Relaxed structures: Pna21 CdP2(100) on Cmcm Ta3N5(110)

2 cells of CdP2(100) on 1 of Ta3N5(110), with [010] along [1-10]; the film is strained by +1.3% and −0.7% in the plane and −0.3% along its normal. The learned potential PET-MAD placed the film on the substrate, for up to three pairs of terminations. DFT then relaxed up to 6 Å on each side of the interface, with the rest of the substrate held and the rest of the film rigid, and the same atoms of each slab alone.

The strained slab of Pna21 CdP2(100) alone (16 Cd and 32 P atoms), relaxed in r2SCAN+rVV10:
48
Lattice="5.4743 0 0 0 10.272 0 0 0 30.72" pbc="T T F"
P 0.345 4.943 6.57
P 0.345 10.079 6.57
Cd 3.945 3.244 6.871
Cd 3.945 8.38 6.871
P 1.712 3.838 7.852
P 1.712 8.974 7.852
P 4.818 1.156 8.033
P 4.817 6.292 8.033
P 0.868 2.236 9.134
P 0.868 7.372 9.134
Cd 2.72 0.469 9.457
Cd 2.72 5.604 9.457
Cd 5.47 3.028 11.375
Cd 5.47 8.164 11.375
P 3.593 4.797 11.702
P 3.593 9.933 11.702
P 2.034 3.796 12.82
P 2.034 8.932 12.82
P 4.502 1.232 12.954
P 4.502 6.368 12.954
P 2.956 2.23 14.078
P 2.956 7.366 14.078
Cd 1.076 0.477 14.391
Cd 1.076 5.614 14.391
Cd 3.812 3.046 16.33
Cd 3.812 8.182 16.33
P 0.215 4.801 16.643
P 0.215 9.937 16.643
P 1.761 3.798 17.762
P 1.761 8.934 17.762
P 4.772 1.23 17.903
P 4.772 6.366 17.903
P 0.861 2.228 19.019
P 0.861 7.364 19.019
Cd 2.736 0.455 19.341
Cd 2.736 5.591 19.341
Cd 5.452 3.037 21.242
Cd 5.452 8.173 21.242
P 3.613 4.8 21.57
P 3.613 9.936 21.57
P 2.075 3.721 22.65
P 2.075 8.857 22.65
P 4.436 1.274 22.851
P 4.436 6.41 22.851
Cd 1.195 0.663 23.811
Cd 1.195 5.799 23.811
P 3.061 2.377 24.121
P 3.061 7.513 24.121
